Relaxed structures from a DFT study of ZnEt2 adsorbed on fluorinated bixbyite In2O3(111), with 10.1 F per nm²

They can include metastable forms and reference structures, such as a clean host or a free molecule. Learned potentials proposed many of the starting structures, and made any amorphous part.

A slab (C4F18H10In48O63Zn), relaxed in r2SCAN+rVV10 with the first 40 atoms held:
144
Lattice="14.3236 0 0 -7.1618 12.4046 0 0 0 33" pbc="T T F"
O -0.072 6.263 5
O 1.769 9.211 5
O -1.705 9.331 5
O 3.417 6.011 5.369
O -3.668 6.436 5.37
O 0.243 12.359 5.369
O 10.505 0.03 5.508
O 8.788 2.981 5.468
O 1.933 3.287 5.507
O 5.347 3.3 5.468
O 7.343 6.12 5.468
O 9.039 9.083 5.508
In -0.003 8.268 5.784
In 6.966 1.944 5.857
In 9.152 5.06 5.857
In 5.36 5.396 5.857
In -1.804 5.543 5.966
In 3.259 8.071 5.965
In -1.462 11.191 5.966
In 10.611 2.016 6.104
In 3.6 2.203 6.105
In 1.517 5.307 6.093
In 7.268 8.181 6.105
In -3.327 8.433 6.094
In 1.802 11.065 6.093
In 0.326 2.225 6.333
In -5.4 11.005 6.333
In 5.066 11.575 6.333
O 1.904 0.682 6.372
O 12.775 1.308 6.37
O 6.798 10.41 6.373
O 5.116 0.781 6.595
O 11.085 4.04 6.595
O 5.277 7.579 6.595
O -0.346 4.232 6.854
O 3.665 9.989 6.854
O -3.326 10.585 6.854
O 1.596 7.308 7.069
O -1.633 7.364 7.07
O 0.03 10.133 7.069
O 7.255 2.194 7.932
O 5.418 5.043 7.94
O 8.796 5.143 7.933
O 10.548 1.825 8.231
O 3.445 2.365 8.233
O 7.454 8.173 8.245
O 1.901 4.92 8.378
O -3.93 8.277 8.389
O 1.985 11.614 8.363
O 0.315 1.999 8.525
O -5.597 11.145 8.51
O 5.31 11.672 8.482
In 5.358 1.277 8.732
In 10.52 4.027 8.748
In 12.588 1.345 8.781
In 5.582 7.093 8.774
In 6.87 10.199 8.829
In 2.06 0.842 8.877
In 7.144 4.071 8.922
In 0.008 4.187 8.987
In -3.573 10.288 8.978
In 3.565 10.316 8.975
In 8.74 1.15 9.106
In 3.764 4.293 9.131
In 8.909 6.936 9.129
In 1.755 6.999 9.115
In -2.067 7.391 9.114
In 0.264 10.488 9.132
O -3.215 12.316 9.534
O -1.942 3.399 9.567
O -0.297 6.331 9.608
O 5.199 9.042 9.557
O -1.571 9.474 9.58
O 6.854 0.115 9.691
O 1.823 9.058 9.744
O 10.764 5.911 9.802
O 3.795 6.482 9.757
O 5.486 3.084 9.923
O 8.916 3.289 9.995
O 7.049 5.882 9.96
O 12.782 0.929 10.912
O 1.846 0.856 11.024
O 7.197 10.445 10.982
O 3.736 10.783 11.056
O 9.1 0.835 11.181
O 0.163 4.068 11.159
O 3.271 4.169 11.215
O 8.758 7.462 11.233
O -3.809 10.119 11.167
F 1.673 6.512 11.33
O -2.042 7.472 11.546
O 0.197 10.591 11.558
In -1.573 2.947 11.68
F 5.804 7.356 11.705
In -1.639 9.484 11.74
In -3.601 12.218 11.716
In 0.133 0.023 11.845
In -0.378 6.179 11.796
In 5.344 9.488 11.766
In 7.151 0.232 11.873
In 3.74 6.383 11.927
In 10.525 6.446 11.91
In 2.02 9.587 11.925
In 4.906 3.06 11.963
In 7.335 5.905 12.018
In 10.943 0.18 12.087
O 5.228 1.035 12.115
In 9.14 2.879 12.059
F 7.064 3.598 12.099
In 8.777 9.368 12.148
F -2.217 4.942 12.333
O 3.607 8.403 12.472
In 1.682 3.751 12.574
F 0.243 8.2 12.569
O 11.049 2.224 12.661
O 9.241 4.968 12.685
F 5.317 5.108 12.694
F 0.105 2.055 12.954
F -5.42 11.413 13.029
F 5.587 11.632 12.996
F -2.191 10.984 13.052
F 6.973 9.129 13.209
F 3.165 2.497 13.308
F 2.435 11.314 13.254
F 7.937 1.569 13.365
F -4.218 8.104 13.353
F 0.224 5.104 13.507
F 2.786 5.356 13.509
F 7.411 6.316 14.053
H -2.321 6.51 14.534
Zn 9.022 5.382 14.643
H 10.322 2.618 14.935
H 7.859 3.345 14.996
H -2.317 4.868 15.188
C -2.535 5.912 15.422
C 8.606 3.679 15.729
C 9.785 2.779 15.878
C 10.387 6.137 15.923
H 10.053 7.176 15.883
H 9.457 1.782 16.202
H -1.81 6.212 16.191
H 10.491 3.147 16.625
H 8.152 4.032 16.651
H 10.188 5.698 16.897

A slab (C4F18H10In48O63Zn), relaxed in r2SCAN+rVV10 with the first 40 atoms held:
144
Lattice="14.3236 0 0 -7.1618 12.4046 0 0 0 33" pbc="T T F"
O -0.072 6.263 5
O 1.769 9.211 5
O -1.705 9.331 5
O 3.417 6.011 5.369
O -3.668 6.436 5.37
O 0.243 12.359 5.369
O 10.505 0.03 5.508
O 8.788 2.981 5.468
O 1.933 3.287 5.507
O 5.347 3.3 5.468
O 7.343 6.12 5.468
O 9.039 9.083 5.508
In -0.003 8.268 5.784
In 6.966 1.944 5.857
In 9.152 5.06 5.857
In 5.36 5.396 5.857
In -1.804 5.543 5.966
In 3.259 8.071 5.965
In -1.462 11.191 5.966
In 10.611 2.016 6.104
In 3.6 2.203 6.105
In 1.517 5.307 6.093
In 7.268 8.181 6.105
In -3.327 8.433 6.094
In 1.802 11.065 6.093
In 0.326 2.225 6.333
In -5.4 11.005 6.333
In 5.066 11.575 6.333
O 1.904 0.682 6.372
O 12.775 1.308 6.37
O 6.798 10.41 6.373
O 5.116 0.781 6.595
O 11.085 4.04 6.595
O 5.277 7.579 6.595
O -0.346 4.232 6.854
O 3.665 9.989 6.854
O -3.326 10.585 6.854
O 1.596 7.308 7.069
O -1.633 7.364 7.07
O 0.03 10.133 7.069
O 7.247 2.198 7.929
O 5.421 5.043 7.937
O 8.793 5.148 7.936
O 10.557 1.818 8.227
O 3.437 2.37 8.228
O 7.46 8.171 8.245
O 1.899 4.924 8.386
O -3.931 8.281 8.383
O 1.977 11.621 8.355
O 0.315 1.998 8.524
O -5.599 11.141 8.514
O 5.316 11.668 8.484
In 5.362 1.284 8.727
In 12.588 1.345 8.787
In 10.516 4.028 8.76
In 5.597 7.085 8.768
In 6.873 10.193 8.819
In 2.06 0.841 8.868
In 7.15 4.074 8.939
In 0.005 4.186 8.993
In -3.559 10.289 8.968
In 3.555 10.325 8.961
In 8.741 1.16 9.111
In 3.767 4.295 9.125
In 8.918 6.933 9.147
In 1.75 7 9.117
In -2.077 7.381 9.118
In 0.258 10.495 9.133
O 5.193 9.041 9.54
O -3.213 12.323 9.513
O -1.94 3.394 9.578
O -0.297 6.331 9.616
O -1.564 9.463 9.582
O 6.851 0.118 9.691
O 1.82 9.061 9.742
O 10.776 5.911 9.802
O 3.804 6.495 9.751
O 5.471 3.088 9.913
O 8.908 3.252 9.975
O 7.035 5.892 9.977
O 12.79 0.917 10.915
O 1.847 0.835 11.015
O 7.188 10.41 11.012
O 3.717 10.793 11.036
O -3.787 10.145 11.143
O 9.102 0.828 11.182
O 0.169 4.064 11.168
O 3.288 4.191 11.22
O 8.774 7.487 11.228
F 1.682 6.51 11.334
O -2.058 7.468 11.566
O 0.191 10.598 11.562
In -1.571 2.946 11.696
In -1.641 9.479 11.745
In 5.315 9.5 11.703
In -3.585 12.229 11.697
In 0.133 0.023 11.849
In -0.383 6.181 11.8
F 5.866 7.405 11.785
In 7.154 0.244 11.873
In 3.766 6.382 11.903
In 2.01 9.586 11.916
In 4.915 3.066 11.962
In 7.389 5.867 12.044
In 10.516 6.426 11.968
In 10.933 0.184 12.088
O 5.226 1.04 12.107
In 9.143 2.895 12.084
F 7.033 3.536 12.072
In 8.818 9.378 12.103
F -2.179 4.944 12.379
O 9.215 4.946 12.515
O 3.616 8.408 12.469
In 1.697 3.783 12.58
F 0.253 8.205 12.558
O 11.056 2.209 12.651
F 5.355 5.129 12.692
F 0.114 2.038 12.951
F -2.197 10.986 13.047
F -5.425 11.4 13.026
F 5.581 11.593 12.992
F 3.167 2.511 13.303
F -4.214 8.193 13.349
F 7.021 9.188 13.336
F 2.472 11.272 13.267
F 7.949 1.543 13.363
F 0.278 5.134 13.508
F 2.839 5.384 13.519
F 7.381 6.533 14.027
H 4.498 7.62 14.628
H 4.584 10.149 14.925
Zn 6.802 8.046 15.028
H -5.891 10.686 15.368
C 4.84 8.092 15.56
H 3.234 9.488 15.815
C 4.331 9.483 15.757
H 6.87 10.902 16.16
C 7.859 10.448 16.262
H 4.732 7.429 16.416
H 8.746 8.447 16.44
C 7.788 8.969 16.523
H 4.699 9.926 16.684
H -5.98 10.953 17.11
H 7.275 8.696 17.443

A slab (C4F18H10In48O63Zn), relaxed in r2SCAN+rVV10 with the first 40 atoms held:
144
Lattice="14.3236 0 0 -7.1618 12.4046 0 0 0 33" pbc="T T F"
O -0.072 6.263 5
O 1.769 9.211 5
O -1.705 9.331 5
O 3.417 6.011 5.369
O -3.668 6.436 5.37
O 0.243 12.359 5.369
O 10.505 0.03 5.508
O 8.788 2.981 5.468
O 1.933 3.287 5.507
O 5.347 3.3 5.468
O 7.343 6.12 5.468
O 9.039 9.083 5.508
In -0.003 8.268 5.784
In 6.966 1.944 5.857
In 9.152 5.06 5.857
In 5.36 5.396 5.857
In -1.804 5.543 5.966
In 3.259 8.071 5.965
In -1.462 11.191 5.966
In 10.611 2.016 6.104
In 3.6 2.203 6.105
In 1.517 5.307 6.093
In 7.268 8.181 6.105
In -3.327 8.433 6.094
In 1.802 11.065 6.093
In 0.326 2.225 6.333
In -5.4 11.005 6.333
In 5.066 11.575 6.333
O 1.904 0.682 6.372
O 12.775 1.308 6.37
O 6.798 10.41 6.373
O 5.116 0.781 6.595
O 11.085 4.04 6.595
O 5.277 7.579 6.595
O -0.346 4.232 6.854
O 3.665 9.989 6.854
O -3.326 10.585 6.854
O 1.596 7.308 7.069
O -1.633 7.364 7.07
O 0.03 10.133 7.069
O 7.253 2.194 7.931
O 5.418 5.044 7.939
O 8.796 5.144 7.932
O 10.549 1.824 8.231
O 3.444 2.366 8.232
O 7.455 8.173 8.246
O 1.9 4.92 8.379
O -3.929 8.276 8.389
O 1.985 11.613 8.362
O 0.314 2 8.525
O -5.597 11.145 8.509
O 5.311 11.673 8.483
In 5.357 1.278 8.732
In 10.519 4.026 8.748
In 12.588 1.346 8.786
In 5.583 7.094 8.775
In 6.871 10.2 8.828
In 2.059 0.843 8.875
In 7.144 4.072 8.922
In 0.007 4.188 8.989
In -3.572 10.289 8.977
In 3.566 10.317 8.974
In 8.739 1.149 9.103
In 3.764 4.293 9.131
In 8.91 6.935 9.131
In 1.756 6.998 9.115
In -2.066 7.39 9.115
In 0.265 10.487 9.131
O -3.216 12.317 9.531
O -1.945 3.401 9.574
O -0.295 6.331 9.608
O 5.2 9.042 9.557
O -1.57 9.475 9.577
O 6.852 0.114 9.688
O 1.825 9.058 9.743
O 10.765 5.907 9.804
O 3.796 6.483 9.757
O 5.485 3.086 9.922
O 8.912 3.283 9.989
O 7.05 5.883 9.961
O 12.782 0.935 10.916
O 1.846 0.857 11.022
O 7.198 10.448 10.982
O 3.737 10.784 11.054
O 9.098 0.83 11.177
O 0.158 4.072 11.163
O 3.271 4.17 11.214
O 8.761 7.461 11.235
O -3.808 10.123 11.163
F 1.676 6.514 11.331
O -2.041 7.472 11.534
O 0.197 10.589 11.554
In -1.578 2.955 11.691
F 5.808 7.361 11.705
In -1.64 9.483 11.737
In -3.602 12.22 11.714
In 0.133 0.026 11.846
In -0.376 6.182 11.799
In 5.347 9.491 11.767
In 7.146 0.229 11.868
In 3.744 6.386 11.926
In 10.529 6.445 11.912
In 2.021 9.588 11.924
In 4.905 3.061 11.963
In 7.337 5.907 12.02
In 10.943 0.18 12.085
O 5.226 1.036 12.11
In 9.135 2.871 12.052
F 7.061 3.593 12.098
In 8.78 9.37 12.141
F -2.211 4.957 12.383
O 3.609 8.406 12.472
In 1.683 3.756 12.576
F 0.242 8.203 12.566
O 11.042 2.223 12.658
O 9.243 4.957 12.664
F 5.322 5.111 12.69
F 0.107 2.057 12.954
F -2.187 10.986 13.047
F -5.417 11.415 13.027
F 5.587 11.628 12.993
F 6.981 9.13 13.21
F 3.165 2.497 13.306
F -4.195 8.12 13.338
F 2.436 11.313 13.252
F 7.929 1.562 13.359
F 0.243 5.115 13.506
F 2.8 5.356 13.51
F 7.437 6.312 14.051
Zn 9.036 5.316 14.627
H 10.186 2.472 14.946
H 7.763 3.349 15
H -3.169 6.445 15.272
C 8.536 3.65 15.721
H 9.262 8.051 15.773
C 9.651 2.671 15.881
C 10.325 6.172 15.928
H 9.252 1.7 16.205
C 9.603 7.347 16.53
H 10.374 2.992 16.632
H 8.107 4.038 16.642
H 10.63 5.406 16.634
H 8.747 7.043 17.135
H -4.035 7.891 17.195

A slab (C4F18H10In48O63Zn), relaxed in r2SCAN+rVV10 with the first 40 atoms held:
144
Lattice="14.3236 0 0 -7.1618 12.4046 0 0 0 33" pbc="T T F"
O -0.072 6.263 5
O 1.769 9.211 5
O -1.705 9.331 5
O 3.417 6.011 5.369
O -3.668 6.436 5.37
O 0.243 12.359 5.369
O 10.505 0.03 5.508
O 8.788 2.981 5.468
O 1.933 3.287 5.507
O 5.347 3.3 5.468
O 7.343 6.12 5.468
O 9.039 9.083 5.508
In -0.003 8.268 5.784
In 6.966 1.944 5.857
In 9.152 5.06 5.857
In 5.36 5.396 5.857
In -1.804 5.543 5.966
In 3.259 8.071 5.965
In -1.462 11.191 5.966
In 10.611 2.016 6.104
In 3.6 2.203 6.105
In 1.517 5.307 6.093
In 7.268 8.181 6.105
In -3.327 8.433 6.094
In 1.802 11.065 6.093
In 0.326 2.225 6.333
In -5.4 11.005 6.333
In 5.066 11.575 6.333
O 1.904 0.682 6.372
O 12.775 1.308 6.37
O 6.798 10.41 6.373
O 5.116 0.781 6.595
O 11.085 4.04 6.595
O 5.277 7.579 6.595
O -0.346 4.232 6.854
O 3.665 9.989 6.854
O -3.326 10.585 6.854
O 1.596 7.308 7.069
O -1.633 7.364 7.07
O 0.03 10.133 7.069
O 7.235 2.233 7.909
O 8.798 5.163 7.909
O 5.391 5.051 7.953
O 10.549 1.821 8.201
O 3.438 2.376 8.221
O 7.463 8.182 8.224
O 1.983 11.619 8.327
O 1.914 4.889 8.425
O -3.924 8.304 8.366
O 0.301 2.002 8.503
O -5.619 11.159 8.494
O 5.315 11.675 8.456
In 10.51 4.053 8.741
In 2.046 0.855 8.842
In 5.344 1.294 8.761
In 12.567 1.349 8.754
In 5.601 7.075 8.806
In 6.848 10.177 8.781
In 7.147 4.099 8.946
In 0.015 4.17 9.029
In -3.585 10.309 8.989
In 3.547 10.325 8.956
In 8.723 1.173 9.057
In 1.766 6.967 9.132
In 8.934 6.953 9.133
In -2.055 7.392 9.134
In 0.255 10.491 9.125
In 3.771 4.253 9.255
O -1.945 3.403 9.533
O 5.155 9.043 9.496
O 6.863 0.114 9.6
O -0.268 6.29 9.642
O -1.592 9.49 9.556
O -3.285 12.358 9.55
O 1.823 9.035 9.713
O 10.792 5.928 9.754
O 3.795 6.435 9.793
O 5.505 3.091 9.921
O 8.927 3.267 9.93
O 7.119 5.94 9.929
O 12.684 0.909 10.847
O 7.172 10.415 10.905
O 1.673 0.96 10.98
O 3.692 10.82 11.005
O 9.101 0.877 11.114
O 8.819 7.536 11.204
O -3.821 10.197 11.159
O 3.212 3.731 11.306
O 0.141 3.934 11.259
F 1.759 6.405 11.367
O -2.018 7.481 11.477
O 0.171 10.614 11.457
F 5.857 7.516 11.571
In -1.673 2.937 11.651
In -1.662 9.491 11.731
In 7.171 12.33 11.749
In 7.223 0.234 11.828
In -0.324 6.161 11.827
In 5.336 9.564 11.754
In -3.62 12.26 11.768
O 5.323 0.97 11.927
In 3.812 6.614 11.929
In 1.984 9.631 11.884
In 5.069 3.002 12.045
F 7.126 3.615 11.982
F 5.301 5.171 11.968
In 7.408 5.973 12.032
In 10.56 6.468 11.95
In 10.876 0.202 12.055
In 9.154 2.963 12.051
In 8.798 9.377 12.161
In 1.636 2.811 12.267
F -2.2 4.93 12.267
F 0.304 8.284 12.411
O 9.259 5.005 12.465
O 3.615 8.565 12.51
O 11.012 2.208 12.664
F -5.527 11.414 12.941
F 5.487 11.556 12.937
F -0.175 1.713 12.969
F -2.178 10.974 13.057
F 3.017 1.349 13.183
F 6.987 9.218 13.191
F 2.3 11.382 13.178
F 7.941 1.605 13.304
F -4.083 8.232 13.279
F -0.017 5.762 13.723
F 3.321 5.804 13.747
F 6.884 6.217 13.912
H 6.241 3.541 14.062
Zn 3.393 3.888 14.103
H 0.505 3.747 14.211
H 5.389 1.111 14.519
C 5.274 3.287 14.51
C 1.478 3.484 14.638
H 1.279 1.339 15.039
C 5.339 1.938 15.225
H 5.221 4.133 15.223
H 1.624 4.429 15.191
C 1.384 2.279 15.576
H 4.464 1.763 15.852
H 6.226 1.89 15.861
H 2.27 2.185 16.206
H 0.523 2.386 16.239

A slab (C4F18H10In48O63Zn), relaxed in r2SCAN+rVV10 with the first 40 atoms held:
144
Lattice="14.3236 0 0 -7.1618 12.4046 0 0 0 33" pbc="T T F"
O -0.072 6.263 5
O 1.769 9.211 5
O -1.705 9.331 5
O 3.417 6.011 5.369
O -3.668 6.436 5.37
O 0.243 12.359 5.369
O 10.505 0.03 5.508
O 8.788 2.981 5.468
O 1.933 3.287 5.507
O 5.347 3.3 5.468
O 7.343 6.12 5.468
O 9.039 9.083 5.508
In -0.003 8.268 5.784
In 6.966 1.944 5.857
In 9.152 5.06 5.857
In 5.36 5.396 5.857
In -1.804 5.543 5.966
In 3.259 8.071 5.965
In -1.462 11.191 5.966
In 10.611 2.016 6.104
In 3.6 2.203 6.105
In 1.517 5.307 6.093
In 7.268 8.181 6.105
In -3.327 8.433 6.094
In 1.802 11.065 6.093
In 0.326 2.225 6.333
In -5.4 11.005 6.333
In 5.066 11.575 6.333
O 1.904 0.682 6.372
O 12.775 1.308 6.37
O 6.798 10.41 6.373
O 5.116 0.781 6.595
O 11.085 4.04 6.595
O 5.277 7.579 6.595
O -0.346 4.232 6.854
O 3.665 9.989 6.854
O -3.326 10.585 6.854
O 1.596 7.308 7.069
O -1.633 7.364 7.07
O 0.03 10.133 7.069
O 7.257 2.211 7.941
O 8.815 5.16 7.949
O 5.446 5.059 7.958
O 10.539 1.825 8.235
O 3.456 2.381 8.24
O 7.461 8.171 8.265
O 1.897 4.931 8.402
O -3.935 8.274 8.42
O 1.971 11.607 8.352
O 0.314 2.005 8.525
O -5.597 11.142 8.518
O 5.301 11.672 8.482
In 5.358 1.291 8.733
In 10.528 4.016 8.735
In 12.587 1.345 8.769
In 5.59 7.101 8.774
In 6.861 10.207 8.804
In 2.06 0.85 8.867
In 7.161 4.092 8.941
In 0.007 4.19 8.998
In -3.57 10.298 8.979
In 3.549 10.316 8.96
In 8.727 1.135 9.086
In 3.775 4.305 9.141
In 1.754 7.002 9.12
In -2.061 7.393 9.087
In 0.253 10.473 9.131
In 8.914 6.941 9.172
O 5.191 9.052 9.544
O -3.216 12.323 9.538
O -1.941 3.398 9.57
O -1.58 9.435 9.612
O 6.837 0.099 9.677
O -0.324 6.355 9.667
O 1.814 9.054 9.745
O 10.798 5.907 9.82
O 3.81 6.492 9.762
O 5.512 3.102 9.944
O 8.931 3.313 10.017
O 7.112 5.907 10.02
O 12.766 0.913 10.899
O 1.833 0.875 11.008
O 7.168 10.441 10.988
O 3.698 10.786 11.039
O 9.074 0.794 11.159
O 0.17 4.064 11.171
O 3.307 4.194 11.235
O -3.806 10.132 11.179
F 1.687 6.474 11.322
O 8.866 7.426 11.394
O 0.174 10.575 11.555
In -1.564 2.917 11.674
F 5.837 7.398 11.707
In 5.287 9.505 11.725
In -3.612 12.258 11.72
In 0.119 0.051 11.847
In -0.356 6.194 11.847
O -2.066 7.478 11.848
In -1.658 9.495 11.764
In 7.115 0.206 11.86
In 10.589 6.314 11.885
In 3.748 6.385 11.932
In 2.001 9.576 11.93
In 9.112 2.79 12.034
In 4.933 3.088 11.985
In 10.928 0.166 12.089
O 5.226 1.064 12.106
F 7.111 3.689 12.128
In 7.341 5.936 12.097
In 8.739 9.451 12.082
F -2.186 4.879 12.364
O 3.603 8.4 12.472
O 11.029 2.207 12.64
In 1.695 3.758 12.577
F 0.323 8.194 12.569
F 5.345 5.151 12.755
O 9.324 4.884 12.853
F 0.082 2.037 12.959
F -2.194 11.032 13.048
F -5.457 11.478 13.019
F 5.562 11.629 12.986
F 7.891 1.568 13.336
F 3.165 2.49 13.3
F 6.861 9.204 13.268
F 2.423 11.3 13.252
F 0.241 5.093 13.533
F 2.799 5.361 13.522
F -4.925 8.653 13.88
F 7.408 6.612 14.044
C 9.539 4.678 14.307
H 10.014 3.7 14.422
H -2.881 5.669 14.542
H 10.02 6.747 14.706
H 8.553 4.664 14.769
C 10.414 5.748 14.904
Zn 7.671 8.323 14.98
H 6.484 10.991 15.79
H 10.454 5.628 15.989
H -6.107 11.11 16.051
C 7.29 10.713 16.473
C 7.364 9.195 16.674
H 6.439 8.816 17.115
H 8.17 8.936 17.366
H 7.113 11.235 17.418

A slab (C4F18H10In48O63Zn), relaxed in r2SCAN+rVV10 with the first 40 atoms held:
144
Lattice="14.3236 0 0 -7.1618 12.4046 0 0 0 33" pbc="T T F"
O -0.072 6.263 5
O 1.769 9.211 5
O -1.705 9.331 5
O 3.417 6.011 5.369
O -3.668 6.436 5.37
O 0.243 12.359 5.369
O 10.505 0.03 5.508
O 8.788 2.981 5.468
O 1.933 3.287 5.507
O 5.347 3.3 5.468
O 7.343 6.12 5.468
O 9.039 9.083 5.508
In -0.003 8.268 5.784
In 6.966 1.944 5.857
In 9.152 5.06 5.857
In 5.36 5.396 5.857
In -1.804 5.543 5.966
In 3.259 8.071 5.965
In -1.462 11.191 5.966
In 10.611 2.016 6.104
In 3.6 2.203 6.105
In 1.517 5.307 6.093
In 7.268 8.181 6.105
In -3.327 8.433 6.094
In 1.802 11.065 6.093
In 0.326 2.225 6.333
In -5.4 11.005 6.333
In 5.066 11.575 6.333
O 1.904 0.682 6.372
O 12.775 1.308 6.37
O 6.798 10.41 6.373
O 5.116 0.781 6.595
O 11.085 4.04 6.595
O 5.277 7.579 6.595
O -0.346 4.232 6.854
O 3.665 9.989 6.854
O -3.326 10.585 6.854
O 1.596 7.308 7.069
O -1.633 7.364 7.07
O 0.03 10.133 7.069
O 7.255 2.195 7.931
O 5.421 5.044 7.939
O 8.795 5.143 7.932
O 10.548 1.824 8.229
O 3.443 2.367 8.23
O 7.455 8.172 8.245
O 1.901 4.92 8.374
O -3.931 8.277 8.384
O 1.984 11.614 8.362
O 0.316 1.997 8.521
O -5.598 11.144 8.506
O 5.31 11.672 8.48
In 5.358 1.279 8.732
In 12.587 1.345 8.78
In 10.519 4.028 8.752
In 5.586 7.092 8.779
In 6.87 10.198 8.828
In 2.06 0.842 8.873
In 7.148 4.071 8.928
In 0.009 4.186 8.987
In -3.573 10.287 8.976
In 3.565 10.317 8.975
In 8.741 1.152 9.107
In 3.765 4.295 9.128
In 8.91 6.935 9.135
In 1.755 6.997 9.116
In -2.07 7.387 9.116
In 0.263 10.487 9.133
O -3.216 12.318 9.525
O -1.942 3.397 9.563
O -0.296 6.328 9.606
O 5.198 9.042 9.555
O -1.572 9.473 9.576
O 6.853 0.115 9.686
O 1.823 9.057 9.74
O 10.762 5.91 9.801
O 3.795 6.482 9.754
O 5.484 3.086 9.917
O 8.917 3.283 9.996
O 7.051 5.881 9.966
O 12.782 0.928 10.907
O 1.844 0.857 11.017
O 7.196 10.45 10.976
O 3.736 10.783 11.054
O 9.098 0.835 11.178
O 0.166 4.06 11.152
O 3.272 4.168 11.208
O 8.761 7.469 11.23
O -3.81 10.129 11.157
F 1.673 6.508 11.328
O -2.045 7.469 11.529
O 0.193 10.587 11.548
In -1.573 2.943 11.68
F 5.802 7.356 11.698
In -1.647 9.479 11.738
In -3.602 12.222 11.71
In 0.131 0.024 11.843
In -0.38 6.176 11.796
In 5.343 9.488 11.765
In 7.149 0.228 11.866
In 3.743 6.383 11.925
In 10.524 6.446 11.924
In 2.016 9.586 11.923
In 4.908 3.061 11.958
In 7.343 5.907 12.029
In 10.937 0.18 12.086
O 5.227 1.037 12.099
In 9.139 2.887 12.07
F 7.06 3.588 12.088
In 8.777 9.373 12.142
F -2.209 4.937 12.307
O 3.604 8.403 12.466
In 1.684 3.75 12.568
F 0.237 8.199 12.557
O 11.047 2.22 12.652
O 9.238 4.97 12.675
F 5.319 5.104 12.686
F 0.106 2.049 12.947
F -2.184 10.993 13.036
F -5.418 11.419 13.02
F 5.584 11.633 12.988
F 6.968 9.138 13.199
F 2.426 11.31 13.245
F 3.166 2.489 13.294
F -4.187 8.154 13.318
F 7.927 1.555 13.35
F 0.234 5.098 13.495
F 2.793 5.351 13.504
F 7.415 6.336 14.044
H -2.339 6.705 14.422
Zn 9.058 5.438 14.689
H 7.655 3.377 14.891
H 10.063 2.482 15.01
H -2.171 5.059 15.045
C -2.456 6.078 15.313
C 8.368 3.663 15.665
C 9.495 2.716 15.915
C 10.463 6.176 15.881
H -1.712 6.437 16.033
H 10.143 7.213 16.011
H 9.104 1.758 16.285
H 7.901 4.112 16.538
H 10.19 3.098 16.663
H 10.375 5.657 16.836

A slab (C4F18H10In48O63Zn), relaxed in r2SCAN+rVV10 with the first 40 atoms held:
144
Lattice="14.3236 0 0 -7.1618 12.4046 0 0 0 33" pbc="T T F"
O -0.072 6.263 5
O 1.769 9.211 5
O -1.705 9.331 5
O 3.417 6.011 5.369
O -3.668 6.436 5.37
O 0.243 12.359 5.369
O 10.505 0.03 5.508
O 8.788 2.981 5.468
O 1.933 3.287 5.507
O 5.347 3.3 5.468
O 7.343 6.12 5.468
O 9.039 9.083 5.508
In -0.003 8.268 5.784
In 6.966 1.944 5.857
In 9.152 5.06 5.857
In 5.36 5.396 5.857
In -1.804 5.543 5.966
In 3.259 8.071 5.965
In -1.462 11.191 5.966
In 10.611 2.016 6.104
In 3.6 2.203 6.105
In 1.517 5.307 6.093
In 7.268 8.181 6.105
In -3.327 8.433 6.094
In 1.802 11.065 6.093
In 0.326 2.225 6.333
In -5.4 11.005 6.333
In 5.066 11.575 6.333
O 1.904 0.682 6.372
O 12.775 1.308 6.37
O 6.798 10.41 6.373
O 5.116 0.781 6.595
O 11.085 4.04 6.595
O 5.277 7.579 6.595
O -0.346 4.232 6.854
O 3.665 9.989 6.854
O -3.326 10.585 6.854
O 1.596 7.308 7.069
O -1.633 7.364 7.07
O 0.03 10.133 7.069
O 7.252 2.195 7.93
O 5.421 5.045 7.938
O 8.795 5.144 7.932
O 10.55 1.823 8.228
O 3.442 2.368 8.23
O 7.456 8.172 8.245
O 1.901 4.919 8.376
O -3.93 8.277 8.385
O 1.985 11.613 8.361
O 0.314 1.999 8.522
O -5.598 11.145 8.506
O 5.311 11.673 8.481
In 5.357 1.279 8.731
In 12.587 1.346 8.786
In 10.518 4.027 8.751
In 5.588 7.092 8.778
In 6.871 10.199 8.829
In 2.059 0.842 8.872
In 7.146 4.072 8.926
In 0.007 4.187 8.989
In -3.572 10.288 8.976
In 3.567 10.317 8.975
In 8.74 1.15 9.103
In 3.765 4.295 9.128
In 8.912 6.935 9.136
In 1.757 6.997 9.116
In -2.068 7.388 9.116
In 0.264 10.486 9.133
O -3.217 12.319 9.524
O -1.944 3.4 9.571
O -0.294 6.329 9.606
O 5.2 9.042 9.556
O -1.571 9.473 9.575
O 6.852 0.114 9.684
O 1.826 9.057 9.74
O 10.767 5.908 9.8
O 3.797 6.482 9.755
O 5.482 3.086 9.916
O 8.912 3.273 9.984
O 7.051 5.882 9.966
O 12.782 0.934 10.913
O 1.844 0.859 11.016
O 7.197 10.452 10.977
O 3.738 10.783 11.053
O 9.098 0.827 11.174
O 0.161 4.065 11.159
O 3.274 4.172 11.211
O 8.764 7.47 11.231
O -3.808 10.131 11.156
F 1.678 6.509 11.328
O -2.04 7.469 11.526
O 0.194 10.585 11.546
In -1.578 2.952 11.691
F 5.809 7.358 11.705
In -1.648 9.479 11.737
In -3.603 12.223 11.708
In 0.132 0.028 11.844
In -0.375 6.179 11.797
In 5.346 9.489 11.766
In 7.145 0.225 11.864
In 3.748 6.384 11.926
In 10.529 6.446 11.921
In 2.019 9.586 11.922
In 4.908 3.062 11.959
In 7.347 5.907 12.03
In 10.939 0.179 12.087
O 5.225 1.037 12.097
In 9.134 2.874 12.057
F 7.055 3.577 12.089
In 8.78 9.374 12.141
F -2.201 4.952 12.362
O 3.608 8.404 12.466
In 1.685 3.756 12.573
O 9.237 4.952 12.627
F 0.242 8.2 12.557
O 11.042 2.219 12.655
F 5.329 5.109 12.691
F 0.107 2.054 12.948
F -2.181 10.994 13.035
F -5.416 11.421 13.019
F 5.586 11.632 12.989
F 6.974 9.138 13.202
F 2.429 11.308 13.246
F 7.926 1.547 13.349
F 3.166 2.491 13.294
F -4.169 8.161 13.309
F 0.248 5.112 13.499
F 2.805 5.352 13.507
F 7.479 6.327 14.051
Zn 9.112 5.374 14.648
H 7.609 3.424 14.876
H -2.88 6.265 14.903
H 9.949 2.374 15.111
C 8.315 3.68 15.668
C 10.693 6.02 15.663
H -4.38 8.041 15.915
C 9.353 2.654 15.983
H 11.073 5.179 16.244
H 8.87 1.731 16.33
H 7.851 4.187 16.51
C -3.986 7.222 16.517
H 10.03 2.987 16.77
H -3.1 7.6 17.041
H 9.595 6.976 17.279
